Relaxed structures from a DFT study of these cases:
- an O vacancy with added H near the interface of nitrided SiO2 on the polar faces of 4H-SiC
- an O vacancy near the interface of nitrided SiO2 on the polar faces of 4H-SiC

They can include metastable forms and reference structures, such as a clean host or a free molecule. Learned potentials proposed many of the starting structures, and made any amorphous part.

A periodic cell (C83H4N13O62Si122, charge -1), relaxed in r2SCAN:
284
Lattice="11.0972 0 0 -0.4268 11.089 0 -0.4669 -0.38 26.8402" pbc="T T T"
C 8.042 0.677 0.51
C 2.057 2.047 0.725
C 3.309 7.272 0.684
C 0.231 7.937 0.682
C 10.16 2.927 0.793
C 6.365 6.506 0.752
N 5.037 1.367 0.918
C 1.242 5.047 0.868
N 8.404 8.772 0.887
N 5.435 9.557 0.865
N 2.479 10.24 0.948
N 10.577 10.958 0.904
N 7.125 3.601 0.963
N 4.22 4.274 0.978
N 9.276 5.815 1.009
Si 7.138 10 1.24
Si 9.759 1.122 1.301
Si 6.723 1.886 1.314
Si 5.05 7.844 1.27
Si 2.02 8.541 1.32
Si 10.075 9.278 1.294
Si 1.607 0.315 1.361
Si 3.786 2.576 1.359
Si 0.792 3.319 1.424
Si 8.806 4.124 1.422
Si 5.87 4.766 1.431
Si 2.97 5.505 1.426
Si 8.074 7.065 1.4
Si 4.168 10.75 1.353
Si -0.132 6.24 1.463
C 9.708 1.126 3.212
C 6.739 1.847 3.225
C 5.014 7.766 3.194
C 2.014 8.489 3.226
C 10.148 9.231 3.212
C 7.153 10.022 3.181
C 4.166 10.727 3.247
C 1.602 0.37 3.254
C 3.738 2.583 3.26
C 0.769 3.327 3.295
C 8.855 4.081 3.295
C 5.88 4.821 3.3
C 2.905 5.556 3.296
C -0.097 6.281 3.317
C 8.001 7.05 3.278
Si 8.859 10.481 3.843
Si 6.301 0.136 3.869
Si 3.31 0.863 3.89
Si 0.322 1.598 3.884
Si 8.43 2.346 3.882
Si 5.453 3.08 3.891
Si 2.477 3.821 3.913
Si 10.569 4.554 3.921
Si 7.579 5.321 3.919
Si 4.605 6.056 3.902
Si 1.613 6.78 3.907
Si 9.711 7.532 3.905
Si 6.72 8.292 3.855
Si 3.731 9 3.859
Si 0.744 9.731 3.872
C 6.293 0.137 5.777
C 3.307 0.871 5.788
C 0.317 1.605 5.779
C 8.428 2.35 5.781
C 5.45 3.09 5.786
C 2.465 3.832 5.799
C 10.565 4.568 5.803
C 7.574 5.322 5.803
C 4.597 6.061 5.794
C 1.604 6.788 5.8
C 9.704 7.534 5.794
C 6.711 8.28 5.769
C 3.727 9.001 5.772
C 0.744 9.733 5.774
C 8.853 10.478 5.754
Si 1.597 0.369 6.398
Si 9.705 1.109 6.392
Si 6.723 1.859 6.414
Si 3.745 2.599 6.411
Si 0.751 3.335 6.409
Si 8.849 4.083 6.407
Si 5.868 4.822 6.421
Si 2.892 5.562 6.417
Si -0.112 6.303 6.413
Si 7.993 7.048 6.418
Si 5.01 7.782 6.417
Si 2.024 8.511 6.422
Si 10.133 9.256 6.411
Si 7.143 9.998 6.403
Si 4.158 10.728 6.41
C 1.595 0.369 8.28
C 9.699 1.11 8.273
C 6.716 1.867 8.307
C 3.744 2.608 8.293
C 0.746 3.343 8.292
C 8.838 4.094 8.283
C 5.858 4.825 8.313
C 2.888 5.567 8.299
C -0.122 6.313 8.293
C 7.991 7.047 8.315
C 5.002 7.78 8.312
C 2.017 8.514 8.323
C 10.13 9.263 8.307
C 7.136 9.998 8.3
C 4.15 10.73 8.309
Si -0.109 -0.1 8.934
Si 7.995 0.634 8.935
Si 5.006 1.37 8.942
Si 2.043 2.086 8.89
Si 10.103 2.844 8.872
Si 7.141 3.598 8.941
Si 1.174 5.102 8.901
Si 9.279 5.811 8.941
Si 8.42 8.777 8.941
Si 5.428 9.498 8.949
Si 4.153 4.333 8.956
Si 6.28 6.551 8.952
Si 3.298 7.284 8.965
Si 0.303 8.027 8.959
Si 2.439 10.24 8.956
C 10.091 2.847 10.722
C -0.109 -0.086 10.838
C 7.99 0.643 10.833
C 4.994 1.373 10.838
C 2.046 2.081 10.751
C 7.143 3.608 10.837
C 1.171 5.12 10.765
C 9.281 5.813 10.847
C 8.416 8.789 10.833
C 4.149 4.34 10.868
C 6.276 6.555 10.851
C 3.284 7.28 10.875
C 0.287 8.03 10.872
C 5.414 9.491 10.851
C 2.425 10.239 10.867
Si 0.736 3.348 11.166
Si 9.711 1.155 11.444
Si 6.701 1.883 11.449
Si 7.992 7.059 11.447
Si 1.589 0.406 11.502
Si 3.706 2.611 11.47
Si 8.871 4.076 11.452
Si 5.867 4.831 11.495
Si 2.847 5.555 11.517
Si -0.111 6.292 11.516
Si 4.986 7.763 11.518
Si 1.993 8.508 11.507
Si 10.117 9.293 11.481
Si 7.119 10.008 11.46
Si 4.139 10.731 11.472
C 0.732 3.35 12.89
C 9.72 1.188 13.342
C 6.68 1.896 13.315
C 7.995 7.074 13.307
C 7.099 10.022 13.342
C 3.684 2.623 13.373
C 8.903 4.067 13.371
C 5.902 4.84 13.41
C 1.975 8.507 13.391
C 10.102 9.332 13.383
C 4.127 10.72 13.361
C 1.582 0.431 13.477
C 2.822 5.525 13.468
C -0.117 6.278 13.484
C 4.961 7.739 13.45
Si 0.355 1.853 13.906
Si 8.4 2.374 13.938
Si 2.211 3.75 13.91
Si -0.371 4.403 13.929
Si 7.661 5.348 13.938
Si 6.239 0.174 13.954
Si 3.318 0.899 13.999
Si 5.415 3.133 14.008
Si 9.669 7.608 13.973
Si 6.698 8.28 13.988
Si 3.675 9.002 13.991
Si 8.789 10.573 13.952
Si 4.555 5.973 14.091
Si 0.709 9.761 14.066
Si 1.581 6.78 14.153
C 0.736 3.303 15.211
O 7.948 5.486 15.546
H 6.719 8.281 15.467
O 3.588 0.969 15.621
O 8.359 2.211 15.576
O 3.473 8.988 15.625
O 8.499 10.766 15.573
N 6.256 0.421 15.691
O 4.565 5.682 15.727
N 9.473 7.825 15.676
N 5.343 3.093 15.765
N 0.711 9.468 15.787
N 1.665 6.894 15.947
Si 7.874 0.775 16.202
Si 4.996 1.458 16.311
H 0.723 3.274 16.299
Si 8.99 6.354 16.437
Si 2.102 8.582 16.413
O 10.373 5.48 16.638
Si -0.631 8.833 16.694
Si 5.01 4.482 16.764
Si 0.591 6.305 17.195
O 6.171 5.118 17.706
O -0.05 7.711 17.735
O 9.855 9.901 17.705
O 7.82 0.889 17.776
O 8.255 6.739 17.791
O 4.775 1.498 17.913
O 3.916 3.949 17.864
O 2.325 8.883 17.969
Si 6.889 6.307 18.533
O 1.122 5.616 18.578
O 5.955 7.619 18.637
Si 3.87 2.575 18.766
O -0.084 0.978 18.929
O 2.345 2.099 18.888
Si 7.512 0.271 19.238
O 5.86 10.289 19.224
Si 9.942 10.587 19.171
Si 2.344 8.884 19.621
Si 5.47 8.765 19.687
O 8.412 10.593 19.659
Si 0.982 1.9 19.769
O 3.906 8.562 19.937
H 0.394 3.223 19.962
O 7.411 5.77 19.958
Si 0.651 6.239 20.046
O 10.117 6.058 20.112
O 1.379 7.671 20.14
O 7.355 1.575 20.17
O 4.539 2.733 20.23
O 1.95 10.234 20.35
O -0.405 9.841 20.369
Si 8.775 5.382 20.743
O 8.862 3.757 20.783
O 6.249 8.445 21.059
O 1.244 1.181 21.189
Si 7.926 2.546 21.343
O 1.171 5.492 21.401
Si 0.599 10.639 21.463
Si 5.098 2.507 21.731
O 6.551 3.215 21.926
O 5.345 0.955 22.135
O 8.591 5.933 22.244
O 7.67 10.363 22.173
O 8.787 1.716 22.433
Si 6.663 9.154 22.435
O -0.381 -0.162 22.551
O 4.003 3.075 22.769
O 1.443 10.005 22.751
Si 9.224 0.192 22.901
Si 1.304 5.698 22.995
O 5.357 9.713 23.21
O 7.371 8.059 23.346
O 2.375 6.835 23.419
Si 5.339 0.136 23.53
Si 7.746 6.515 23.467
O 1.837 4.307 23.595
O 6.398 5.639 23.673
O -0.074 6.096 23.734
O 3.848 0.146 24.094
Si 3.212 3.614 24.053
Si 2.08 10.342 24.166
O 8.855 -0.018 24.523
O 6.308 0.774 24.685
O 4.587 7.286 24.695
O 4.212 4.646 24.799
Si 5.301 5.833 24.828
O 8.645 6.497 24.798
Si 2.982 7.474 24.768
O 2.5 8.981 24.934
O 2.71 2.492 25.104
Si 10.141 6.035 25.085
O 1.541 0.098 25.157
O 0.009 2.162 25.213
O 8.342 2.333 25.313
Si 7.758 0.791 25.413
O 10.013 4.458 25.478
Si 1.469 1.619 25.683
Si 9.785 2.893 25.806
O 2.542 6.647 26.116
O -0.281 7.133 26.115
O 6.149 5.852 26.204
H 0.82 4.673 26.619

A periodic cell (C83H4N13O62Si122, charge -1), relaxed in r2SCAN:
284
Lattice="11.0972 0 0 -0.4268 11.089 0 -0.4669 -0.38 26.8402" pbc="T T T"
C 8.023 0.688 0.593
C 2.038 2.051 0.725
C 6.349 6.498 0.743
C 3.295 7.273 0.691
C 0.217 7.938 0.684
C 10.144 2.928 0.816
N 5.02 1.37 0.94
C 1.228 5.049 0.871
N 8.387 8.778 0.891
N 5.422 9.561 0.871
N 2.465 10.244 0.948
N 10.56 10.963 0.91
N 7.108 3.597 0.983
N 4.206 4.277 0.976
N 9.261 5.813 1.01
Si 9.75 1.127 1.336
Si 5.039 7.843 1.269
Si 2.006 8.543 1.326
Si 10.059 9.281 1.299
Si 7.121 10 1.268
Si 1.592 0.318 1.368
Si 6.697 1.892 1.364
Si 3.77 2.581 1.366
Si 0.778 3.324 1.434
Si 8.789 4.125 1.438
Si 5.854 4.767 1.438
Si 2.956 5.506 1.431
Si 8.058 7.065 1.396
Si 4.154 10.752 1.366
Si -0.147 6.241 1.466
C 9.701 1.129 3.233
C 5.004 7.767 3.192
C 2.002 8.491 3.226
C 10.136 9.233 3.213
C 7.141 10.021 3.194
C 1.591 0.373 3.256
C 6.722 1.851 3.253
C 3.724 2.587 3.263
C 0.758 3.329 3.3
C 8.842 4.083 3.304
C 5.866 4.822 3.304
C 2.893 5.558 3.297
C -0.109 6.282 3.317
C 7.988 7.05 3.274
C 4.154 10.728 3.253
Si 6.288 0.135 3.884
Si 3.299 0.865 3.895
Si 0.315 1.601 3.895
Si 8.419 2.349 3.898
Si 5.437 3.085 3.903
Si 2.465 3.825 3.917
Si 10.558 4.557 3.926
Si 7.566 5.324 3.922
Si 4.594 6.059 3.904
Si 1.601 6.783 3.907
Si 9.699 7.533 3.904
Si 6.708 8.291 3.86
Si 3.721 9.001 3.861
Si 0.733 9.733 3.875
Si 8.85 10.481 3.854
C 6.285 0.137 5.783
C 3.3 0.873 5.787
C 0.311 1.607 5.783
C 8.422 2.351 5.788
C 5.441 3.093 5.79
C 2.457 3.834 5.798
C 10.558 4.569 5.803
C 7.566 5.325 5.801
C 4.589 6.064 5.791
C 1.596 6.791 5.796
C 9.696 7.537 5.79
C 6.703 8.281 5.767
C 3.719 9.003 5.769
C 0.736 9.736 5.772
C 8.845 10.479 5.758
Si 1.591 0.37 6.401
Si 9.7 1.11 6.397
Si 6.715 1.86 6.418
Si 3.736 2.6 6.413
Si 0.745 3.336 6.411
Si 8.842 4.085 6.408
Si 5.86 4.825 6.42
Si 2.884 5.565 6.414
Si -0.12 6.305 6.41
Si 7.987 7.051 6.417
Si 5.002 7.785 6.415
Si 2.016 8.514 6.421
Si 10.126 9.258 6.412
Si 7.137 9.998 6.406
Si 4.149 10.729 6.412
C 1.592 0.37 8.279
C 9.698 1.109 8.273
C 6.713 1.867 8.303
C 3.739 2.608 8.288
C 0.743 3.343 8.288
C 8.835 4.095 8.277
C 5.855 4.828 8.305
C 2.883 5.569 8.29
C -0.127 6.315 8.284
C 7.989 7.052 8.306
C 4.999 7.785 8.304
C 2.012 8.518 8.317
C 10.126 9.266 8.304
C 7.134 9.999 8.297
C 4.145 10.733 8.306
Si -0.109 -0.099 8.938
Si 7.994 0.634 8.934
Si 5.003 1.372 8.94
Si 2.04 2.085 8.89
Si 10.1 2.845 8.869
Si 7.138 3.599 8.933
Si 4.149 4.334 8.945
Si 1.169 5.102 8.891
Si 9.274 5.812 8.933
Si 6.279 6.556 8.939
Si 8.418 8.78 8.941
Si 5.426 9.504 8.945
Si 3.294 7.286 8.954
Si 0.298 8.028 8.953
Si 2.437 10.242 8.957
C 2.047 2.08 10.748
C 10.09 2.847 10.716
C 1.167 5.118 10.749
C -0.102 -0.086 10.841
C 7.995 0.643 10.826
C 4.997 1.377 10.831
C 7.144 3.608 10.821
C 4.149 4.34 10.846
C 9.275 5.813 10.832
C 6.28 6.561 10.827
C 8.418 8.793 10.832
C 5.417 9.501 10.841
C 3.283 7.282 10.855
C 0.283 8.029 10.858
C 2.429 10.242 10.866
Si 0.736 3.346 11.158
Si 9.714 1.155 11.442
Si 6.707 1.883 11.44
Si 8.868 4.075 11.443
Si 7.992 7.061 11.439
Si 1.596 0.408 11.513
Si 3.708 2.613 11.464
Si 5.87 4.837 11.466
Si 2.847 5.552 11.488
Si -0.119 6.288 11.495
Si 4.99 7.769 11.486
Si 1.989 8.507 11.49
Si 10.122 9.292 11.482
Si 7.121 10.015 11.461
Si 4.144 10.741 11.473
C 0.736 3.345 12.881
C 9.73 1.186 13.336
C 6.692 1.899 13.298
C 7.998 7.076 13.3
C 7.106 10.031 13.345
C 3.693 2.63 13.361
C 8.902 4.066 13.359
C 5.907 4.855 13.357
C 2.825 5.521 13.416
C -0.13 6.269 13.446
C 4.97 7.748 13.394
C 1.97 8.5 13.368
C 10.113 9.327 13.388
C 4.137 10.732 13.362
C 1.599 0.434 13.501
Si 0.362 1.856 13.908
Si 8.407 2.373 13.933
Si 2.22 3.752 13.896
Si -0.373 4.398 13.912
Si 7.654 5.347 13.921
Si 3.685 9 13.932
Si 8.802 10.57 13.949
Si 6.249 0.19 13.972
Si 3.344 0.917 14.031
Si 5.437 3.153 13.971
Si 4.559 5.99 14.027
Si 9.671 7.601 13.971
Si 6.696 8.283 13.969
Si 1.568 6.746 14.085
Si 0.722 9.759 14.073
C 0.742 3.32 15.202
H 6.695 8.272 15.449
O 7.929 5.476 15.533
O 3.651 1.025 15.644
O 8.407 2.202 15.569
O 3.488 8.939 15.553
O 8.544 10.749 15.577
N 6.286 0.464 15.706
N 5.438 3.163 15.693
O 4.578 5.756 15.651
N 9.48 7.806 15.682
N 0.74 9.434 15.811
N 1.618 6.804 15.859
Si 7.914 0.77 16.198
Si 5.052 1.577 16.338
H 0.749 3.292 16.291
Si 2.132 8.442 16.298
Si 8.94 6.351 16.447
Si 4.909 4.511 16.685
O 10.316 5.472 16.704
Si -0.62 8.803 16.703
Si 0.589 6.261 17.173
O 3.692 3.877 17.506
O 6.003 5.163 17.733
O 8.118 6.784 17.74
O 0.009 7.692 17.717
O 7.947 0.837 17.773
O 2.572 8.436 17.827
O 9.825 9.753 17.826
O 4.941 1.723 17.93
Si 6.777 6.329 18.532
O 1.136 5.667 18.596
O 5.859 7.648 18.756
O 0.207 0.748 18.919
O 2.432 2.11 18.91
Si 3.968 2.772 18.901
Si 10.003 10.51 19.246
Si 7.592 0.321 19.253
O 5.979 10.304 19.281
O 1.97 10.468 19.305
Si 2.393 8.911 19.351
Si 1.716 0.85 19.561
H 4.236 4.032 19.664
Si 5.448 8.844 19.772
O 8.517 10.723 19.775
O 7.396 5.816 19.933
Si 0.647 6.387 20.005
O 3.857 8.834 20.023
O 7.418 1.656 20.118
O 10.106 6.182 20.085
O 1.365 7.864 20.075
O 4.464 1.897 20.334
O -0.394 9.85 20.594
Si 8.77 5.478 20.717
O 8.845 3.851 20.817
O 1.449 0.899 21.188
O 6.106 8.496 21.203
Si 7.821 2.679 21.299
O 1.161 5.664 21.369
Si 5.065 2.324 21.73
O 6.385 3.307 21.734
Si 0.203 10.738 21.834
O 8.594 6.044 22.215
O 7.604 10.397 22.18
O 5.652 0.97 22.423
O 8.553 1.859 22.51
Si 6.614 9.188 22.552
O 10.508 0.138 22.765
O 3.958 2.93 22.753
O 1.226 9.935 22.819
Si 8.937 0.359 22.992
Si 1.3 5.735 22.966
O 2.363 6.861 23.431
O 7.415 8.107 23.398
O 1.846 4.314 23.476
Si 7.752 6.55 23.471
O 5.407 9.72 23.488
Si 5.327 0.138 23.737
O 6.404 5.67 23.655
O -0.073 6.082 23.744
O 3.743 0.135 23.955
Si 3.188 3.585 23.983
Si 2.015 10.316 24.182
O 8.601 0.023 24.568
O 4.201 4.625 24.712
O 4.581 7.269 24.707
Si 5.291 5.809 24.806
O 8.642 6.474 24.804
Si 2.981 7.466 24.783
O 2.506 8.984 24.938
O 6.096 0.792 25.023
O 2.631 2.517 25.075
Si 10.139 6.019 25.092
O 1.502 0.097 25.166
O -0.061 2.121 25.224
O 8.265 2.356 25.389
O 10.006 4.442 25.483
Si 7.621 0.843 25.575
Si 1.423 1.629 25.688
Si 9.739 2.888 25.836
O 2.528 6.645 26.123
O -0.29 7.13 26.116
O 6.115 5.803 26.198
H 0.809 4.67 26.622

A periodic cell (C83H4N13O62Si122, net moment 1 μB), relaxed in r2SCAN:
284
Lattice="11.0972 0 0 -0.4268 11.089 0 -0.4669 -0.38 26.8402" pbc="T T T"
C 7.991 0.702 0.55
C 2.033 2.059 0.719
C 3.292 7.289 0.7
C 0.214 7.948 0.691
C 10.135 2.94 0.802
C 6.347 6.516 0.761
N 5.011 1.378 0.929
C 1.221 5.058 0.869
N 8.381 8.786 0.893
N 5.412 9.566 0.872
N 2.456 10.25 0.947
N 10.55 10.971 0.903
N 7.101 3.608 0.977
N 4.199 4.285 0.978
N 9.256 5.824 1.012
Si 9.735 1.135 1.314
Si 5.034 7.853 1.286
Si 2 8.551 1.338
Si 10.052 9.289 1.301
Si 7.11 10.008 1.26
Si 1.583 0.325 1.366
Si 6.687 1.903 1.357
Si 3.764 2.589 1.368
Si 0.77 3.332 1.431
Si 8.783 4.136 1.436
Si 5.848 4.777 1.441
Si 2.95 5.515 1.432
Si 8.055 7.076 1.409
Si 4.145 10.758 1.367
Si -0.152 6.25 1.471
C 9.69 1.134 3.219
C 6.716 1.857 3.248
C 5 7.773 3.203
C 1.999 8.497 3.235
C 10.132 9.239 3.215
C 7.135 10.029 3.191
C 1.584 0.378 3.255
C 3.719 2.592 3.264
C 0.752 3.334 3.297
C 8.837 4.088 3.304
C 5.862 4.828 3.307
C 2.889 5.564 3.3
C -0.113 6.288 3.322
C 7.986 7.057 3.284
C 4.148 10.733 3.255
Si 6.283 0.14 3.883
Si 3.293 0.87 3.897
Si 0.306 1.605 3.89
Si 8.413 2.353 3.895
Si 5.433 3.09 3.904
Si 2.46 3.829 3.918
Si 10.553 4.561 3.927
Si 7.563 5.329 3.927
Si 4.59 6.063 3.91
Si 1.597 6.787 3.913
Si 9.696 7.539 3.91
Si 6.706 8.298 3.865
Si 3.717 9.006 3.869
Si 0.728 9.739 3.879
Si 8.844 10.487 3.851
C 6.282 0.138 5.786
C 3.297 0.874 5.792
C 0.307 1.607 5.782
C 8.418 2.351 5.788
C 5.439 3.094 5.794
C 2.454 3.835 5.802
C 10.555 4.569 5.807
C 7.564 5.325 5.808
C 4.587 6.063 5.798
C 1.594 6.791 5.803
C 9.695 7.537 5.798
C 6.702 8.283 5.775
C 3.718 9.004 5.778
C 0.734 9.736 5.778
C 8.843 10.48 5.759
Si 1.588 0.371 6.402
Si 9.696 1.11 6.398
Si 6.713 1.86 6.42
Si 3.734 2.6 6.416
Si 0.742 3.335 6.413
Si 8.84 4.084 6.411
Si 5.859 4.824 6.425
Si 2.882 5.563 6.42
Si -0.121 6.304 6.415
Si 7.985 7.05 6.422
Si 5.001 7.784 6.421
Si 2.014 8.514 6.425
Si 10.124 9.259 6.415
Si 7.135 9.999 6.41
Si 4.148 10.729 6.416
C 1.591 0.367 8.284
C 9.697 1.106 8.279
C 6.713 1.864 8.311
C 3.74 2.605 8.295
C 0.743 3.338 8.295
C 8.834 4.09 8.285
C 5.855 4.823 8.315
C 2.885 5.564 8.3
C -0.126 6.31 8.293
C 7.988 7.046 8.316
C 4.999 7.779 8.315
C 2.013 8.513 8.325
C 10.126 9.262 8.31
C 7.134 9.996 8.306
C 4.146 10.728 8.315
Si -0.11 -0.104 8.94
Si 7.993 0.631 8.939
Si 5.004 1.368 8.944
Si 2.041 2.081 8.894
Si 10.101 2.84 8.873
Si 7.138 3.594 8.941
Si 1.171 5.097 8.897
Si 9.275 5.807 8.938
Si 6.279 6.548 8.95
Si 8.419 8.774 8.945
Si 4.151 4.329 8.953
Si 3.295 7.281 8.962
Si 0.299 8.024 8.957
Si 5.427 9.497 8.951
Si 2.437 10.237 8.959
C 10.093 2.839 10.724
C -0.102 -0.094 10.847
C 7.995 0.636 10.838
C 5 1.369 10.841
C 2.051 2.071 10.757
C 7.145 3.6 10.837
C 1.172 5.109 10.76
C 9.278 5.804 10.842
C 6.282 6.548 10.847
C 8.421 8.782 10.841
C 4.154 4.331 10.864
C 3.287 7.273 10.87
C 0.287 8.021 10.867
C 5.421 9.487 10.853
C 2.43 10.232 10.872
Si 0.739 3.337 11.163
Si 9.716 1.147 11.446
Si 8.872 4.067 11.447
Si 7.997 7.051 11.446
Si 1.597 0.397 11.51
Si 6.707 1.875 11.45
Si 3.711 2.603 11.471
Si 5.872 4.825 11.487
Si 2.852 5.543 11.499
Si -0.114 6.279 11.498
Si 4.993 7.755 11.502
Si 1.992 8.499 11.497
Si 10.125 9.284 11.485
Si 7.127 10.002 11.464
Si 4.147 10.729 11.471
C 0.741 3.332 12.888
C 9.733 1.174 13.346
C 6.691 1.887 13.321
C 8.005 7.061 13.312
C 3.696 2.614 13.382
C 8.908 4.054 13.369
C 5.911 4.835 13.404
C 2.832 5.507 13.439
C 4.975 7.727 13.426
C 1.975 8.49 13.383
C 10.12 9.316 13.396
C 7.118 10.012 13.352
C 4.144 10.716 13.363
C 1.599 0.42 13.504
C -0.121 6.257 13.455
Si 0.365 1.842 13.912
Si 8.413 2.362 13.938
Si 2.221 3.739 13.903
Si -0.367 4.386 13.915
Si 7.669 5.334 13.937
Si 3.691 8.988 13.941
Si 6.262 0.163 13.958
Si 3.341 0.891 14.019
Si 5.43 3.131 14.001
Si 9.684 7.587 13.969
Si 6.706 8.267 13.983
Si 8.812 10.557 13.957
Si 4.559 5.967 14.067
Si 1.575 6.738 14.095
Si 0.724 9.748 14.083
C 0.742 3.303 15.21
H 6.718 8.26 15.465
O 3.645 0.973 15.646
O 8.395 2.194 15.58
O 7.959 5.458 15.553
O 3.495 8.952 15.566
O 8.562 10.741 15.595
N 6.308 0.412 15.703
O 4.56 5.686 15.709
N 9.511 7.784 15.682
N 5.384 3.107 15.764
N 0.742 9.437 15.833
N 1.644 6.805 15.876
Si 7.93 0.756 16.208
Si 5.065 1.468 16.307
H 0.726 3.277 16.3
Si 2.142 8.449 16.308
Si 8.996 6.326 16.443
Si 5.021 4.5 16.744
O 10.371 5.454 16.706
Si -0.617 8.784 16.712
Si 0.623 6.265 17.19
O 6.135 5.174 17.724
O 0.039 7.693 17.738
O 7.921 0.867 17.788
O 3.924 3.937 17.843
O 8.239 6.773 17.77
O 2.6 8.437 17.836
O 9.758 9.693 17.842
O 4.915 1.522 17.925
H 9.845 3.135 18.228
Si 6.888 6.348 18.536
O 1.17 5.662 18.616
O 5.972 7.677 18.702
O 0.301 0.645 18.828
Si 4.006 2.596 18.766
O 2.525 1.996 18.983
Si 10.02 10.474 19.228
Si 7.632 0.391 19.295
O 6.043 10.341 19.347
Si 2.482 8.859 19.376
O 2.096 10.428 19.403
Si 1.734 0.744 19.584
O 9.019 -0.225 19.809
Si 5.55 8.835 19.756
O 7.445 5.804 19.946
Si 0.692 6.379 20.034
O 3.961 8.771 20.009
O 10.151 6.218 20.125
O 1.442 7.839 20.105
O 7.418 1.743 20.151
O 4.639 2.817 20.228
O -0.368 9.807 20.566
Si 8.815 5.525 20.764
O 8.938 3.898 20.895
O 1.413 0.87 21.182
O 6.24 8.438 21.157
Si 7.927 2.712 21.359
O 1.201 5.651 21.396
Si 5.135 2.619 21.75
Si 0.213 10.671 21.836
O 6.555 3.385 21.923
O 5.442 1.073 22.156
O 8.579 6.157 22.224
O 7.595 10.425 22.167
O 8.659 1.833 22.511
Si 6.608 9.204 22.516
O 10.528 0.032 22.784
O 3.989 3.119 22.758
O 1.271 9.905 22.799
Si 8.974 0.323 23.01
Si 1.3 5.781 23
O 5.307 9.808 23.253
O 2.353 6.922 23.447
Si 5.282 0.239 23.535
Si 7.734 6.615 23.501
O 7.338 8.168 23.474
O 1.837 4.373 23.555
O 6.403 5.706 23.669
O -0.093 6.126 23.735
O 3.721 0.23 23.871
Si 3.19 3.661 24.044
Si 2.041 10.358 24.159
O 8.625 0.006 24.578
O 4.595 7.318 24.698
O 6.144 0.867 24.778
O 4.206 4.68 24.785
Si 5.303 5.862 24.833
O 8.641 6.532 24.817
Si 2.998 7.525 24.793
O 2.58 9.06 24.933
O 1.509 0.13 25.127
O 2.654 2.533 25.073
Si 10.133 6.049 25.098
O -0.049 2.156 25.211
O 8.274 2.365 25.352
Si 7.604 0.864 25.517
O 9.988 4.467 25.463
Si 1.428 1.651 25.683
Si 9.739 2.909 25.823
O 2.533 6.703 26.122
O -0.281 7.144 26.121
O 6.138 5.863 26.211
H 0.799 4.685 26.619
